Relaxed structures: Fm-3m KF(100) on P42/nmc HfO2(101)

5 cells of KF(100) on 3 of HfO2(101), with [011] along [010]; the film is strained by +0.8% and −4.5% in the plane and +0.8% along its normal. The learned potential PET-MAD placed the film on the substrate, for up to three pairs of terminations. DFT then relaxed up to 6 Å on each side of the interface, with the rest of the substrate held and the rest of the film rigid, and the same atoms of each slab alone.

The interface (35 F, 42 Hf, 35 K and 84 O atoms), relaxed in r2SCAN+rVV10:
196
Lattice="3.5642 0 0 0 18.7949 0 0 0 51.2" pbc="T T F"
O 1.766 5.683 6.584
O 1.766 11.947 6.584
O 1.766 18.212 6.584
O 0 2.238 6.788
O 0 8.503 6.788
O 0 14.768 6.788
Hf 1.776 1.302 7.419
Hf 1.776 7.567 7.419
Hf 1.776 13.832 7.419
Hf 0.012 4.524 7.515
Hf 0.012 10.789 7.515
Hf 0.012 17.054 7.515
O 1.786 3.644 8.1
O 1.786 9.909 8.1
O 1.786 16.174 8.1
O 3.558 0.114 8.344
O 3.558 6.379 8.344
O 3.558 12.644 8.344
O 1.778 1.509 9.486
O 1.778 7.774 9.486
O 1.778 14.039 9.486
O 0.002 4.261 9.749
O 0.002 10.526 9.749
O 0.002 16.791 9.749
Hf 1.781 3.38 10.344
Hf 1.781 9.645 10.344
Hf 1.781 15.91 10.344
Hf 0.001 0.277 10.388
Hf 0.001 6.542 10.388
Hf 0.001 12.807 10.388
O 1.782 5.679 10.972
O 1.782 11.944 10.972
O 1.782 18.209 10.972
O 0 2.149 11.239
O 0 8.414 11.239
O 0 14.679 11.239
O 1.782 3.565 12.429
O 1.782 9.83 12.429
O 1.782 16.095 12.429
O 0 0.022 12.713
O 0 6.287 12.713
O 0 12.552 12.713
Hf 0 2.3 13.303
Hf 1.782 5.433 13.303
Hf 0 8.565 13.303
Hf 1.782 11.698 13.303
Hf 0 14.83 13.303
Hf 1.782 17.963 13.303
O 1.782 1.446 13.894
O 1.782 7.711 13.894
O 1.782 13.976 13.894
O 0 4.168 14.178
O 0 10.433 14.178
O 0 16.698 14.178
O 1.782 5.593 15.36
O 1.782 11.858 15.36
O 1.782 18.123 15.36
O 0 2.05 15.644
O 0 8.315 15.644
O 0 14.579 15.644
Hf 1.782 1.196 16.235
Hf 0 4.328 16.235
Hf 1.782 7.461 16.235
Hf 0 10.593 16.235
Hf 1.782 13.726 16.235
Hf 0 16.858 16.235
O 1.782 3.474 16.825
O 1.782 9.739 16.825
O 1.782 16.004 16.825
O 0 6.196 17.11
O 0 12.461 17.11
O 0 18.726 17.11
O 1.782 1.356 18.291
O 1.782 7.621 18.291
O 1.782 13.886 18.291
O 0 4.077 18.575
O 0 10.342 18.575
O 0 16.607 18.575
Hf 0 0.091 19.166
Hf 1.782 3.223 19.166
Hf 0 6.356 19.166
Hf 1.782 9.488 19.166
Hf 0 12.621 19.166
Hf 1.782 15.753 19.166
O 1.782 5.502 19.757
O 1.782 11.767 19.757
O 1.782 18.032 19.757
O 0 1.959 20.041
O 0 8.224 20.041
O 0 14.489 20.041
O 1.801 3.376 21.217
O 1.765 9.667 21.24
O 1.805 15.897 21.229
O 3.532 6.116 21.475
O 0.013 12.379 21.532
O 0.006 18.606 21.54
Hf 0.002 2.149 22.115
Hf 1.748 5.26 22.053
Hf 3.471 8.421 22.093
Hf 0.045 14.593 22.118
Hf 1.782 17.738 22.099
Hf 1.792 11.55 22.183
O 1.784 1.294 22.727
O 1.693 7.518 22.679
O 1.827 13.779 22.737
O 0.05 4.028 22.941
O 3.517 10.279 22.993
O 0.062 16.433 23.06
O 1.864 5.39 24.1
O 1.864 17.988 24.116
O 1.723 11.64 24.245
O 3.443 8.1 24.316
O 0.01 1.953 24.373
O 0.097 14.255 24.758
Hf 1.77 1.054 24.945
Hf 1.605 7.257 24.909
Hf 0.018 4.213 24.996
Hf 3.413 10.325 25.056
Hf 0.074 16.788 25.088
Hf 1.952 13.405 25.373
O 1.8 3.312 25.692
O 1.645 9.354 25.706
O 1.861 16.022 25.804
O 0.167 6.072 25.907
O 0.12 18.712 25.897
O 3.395 11.964 26.15
F 1.829 13.691 27.375
K 1.019 11.266 28.429
K 0.388 15.479 28.448
K 0.51 0.228 28.634
K 0.661 3.947 28.592
K 0.747 7.566 28.599
F 2.356 2.055 28.652
F 2.74 9.538 28.717
F 2.473 5.781 28.823
F 2.218 17.149 28.833
F 0.663 11.535 31.132
F 0.621 15.129 31.152
F 0.611 0.155 31.347
K 2.407 2.057 31.275
F 0.642 3.916 31.319
K 2.443 5.795 31.34
F 0.678 7.719 31.322
K 2.465 9.55 31.271
K 2.39 17.109 31.335
K 2.424 13.334 31.368
K 0.648 0.173 33.959
F 2.43 2.053 33.959
K 0.648 3.932 33.959
F 2.43 5.812 33.959
K 0.648 7.691 33.959
F 2.43 9.571 33.959
K 0.648 11.45 33.959
F 2.43 13.33 33.959
K 0.648 15.209 33.959
F 2.43 17.089 33.959
F 0.648 0.173 36.62
K 2.43 2.053 36.62
F 0.648 3.932 36.62
K 2.43 5.812 36.62
F 0.648 7.691 36.62
K 2.43 9.571 36.62
F 0.648 11.45 36.62
K 2.43 13.33 36.62
F 0.648 15.209 36.62
K 2.43 17.089 36.62
K 0.648 0.173 39.28
F 2.43 2.053 39.28
K 0.648 3.932 39.28
F 2.43 5.812 39.28
K 0.648 7.691 39.28
F 2.43 9.571 39.28
K 0.648 11.45 39.28
F 2.43 13.33 39.28
K 0.648 15.209 39.28
F 2.43 17.089 39.28
K 2.439 2.06 41.941
K 2.439 5.819 41.941
K 2.439 9.578 41.941
K 2.439 13.337 41.941
K 2.439 17.096 41.941
F 0.653 0.179 41.952
F 0.653 3.938 41.952
F 0.653 7.697 41.952
F 0.653 11.456 41.952
F 0.653 15.215 41.952
K 0.648 0.173 44.606
F 2.43 2.051 44.582
K 0.648 3.932 44.606
F 2.43 5.81 44.582
K 0.648 7.691 44.606
F 2.43 9.569 44.582
K 0.648 11.45 44.606
F 2.43 13.328 44.582
K 0.648 15.209 44.606
F 2.43 17.087 44.582

The strained slab of Fm-3m KF(100) alone (35 F and 35 K atoms), relaxed in r2SCAN+rVV10:
70
Lattice="3.5642 0 0 0 18.7949 0 0 0 30.24" pbc="T T F"
K 0.649 0.172 7.135
K 0.649 3.931 7.135
K 0.649 7.69 7.135
K 0.649 11.449 7.135
K 0.649 15.208 7.135
F 2.43 2.052 7.152
F 2.43 5.811 7.152
F 2.43 9.569 7.152
F 2.43 13.329 7.152
F 2.43 17.087 7.152
F 0.648 0.173 9.794
K 2.431 2.052 9.8
F 0.648 3.932 9.794
K 2.431 5.811 9.8
F 0.648 7.691 9.794
K 2.431 9.57 9.8
F 0.648 11.45 9.794
K 2.431 13.329 9.8
F 0.648 15.209 9.794
K 2.431 17.088 9.8
K 0.649 0.172 12.459
F 2.431 2.052 12.459
K 0.649 3.931 12.459
F 2.431 5.811 12.459
K 0.649 7.691 12.459
F 2.431 9.57 12.459
K 0.649 11.45 12.459
F 2.431 13.329 12.459
K 0.649 15.208 12.459
F 2.431 17.088 12.459
F 0.649 0.172 15.119
K 2.431 2.052 15.119
F 0.649 3.931 15.119
K 2.431 5.811 15.119
F 0.649 7.691 15.119
K 2.431 9.57 15.119
F 0.649 11.45 15.119
K 2.431 13.329 15.119
F 0.649 15.208 15.119
K 2.431 17.088 15.119
K 0.649 0.172 17.78
F 2.431 2.052 17.78
K 0.649 3.931 17.78
F 2.431 5.811 17.78
K 0.649 7.691 17.78
F 2.431 9.57 17.78
K 0.649 11.45 17.78
F 2.431 13.329 17.78
K 0.649 15.208 17.78
F 2.431 17.088 17.78
K 2.44 2.059 20.441
K 2.44 5.818 20.441
K 2.44 9.577 20.441
K 2.44 13.336 20.441
K 2.44 17.095 20.441
F 0.654 0.178 20.451
F 0.654 3.937 20.451
F 0.654 7.696 20.451
F 0.654 11.455 20.451
F 0.654 15.214 20.451
K 0.649 0.172 23.106
F 2.431 2.051 23.082
K 0.649 3.931 23.106
F 2.431 5.81 23.082
K 0.649 7.69 23.106
F 2.431 9.569 23.082
K 0.649 11.449 23.106
F 2.431 13.328 23.082
K 0.649 15.208 23.106
F 2.431 17.087 23.082
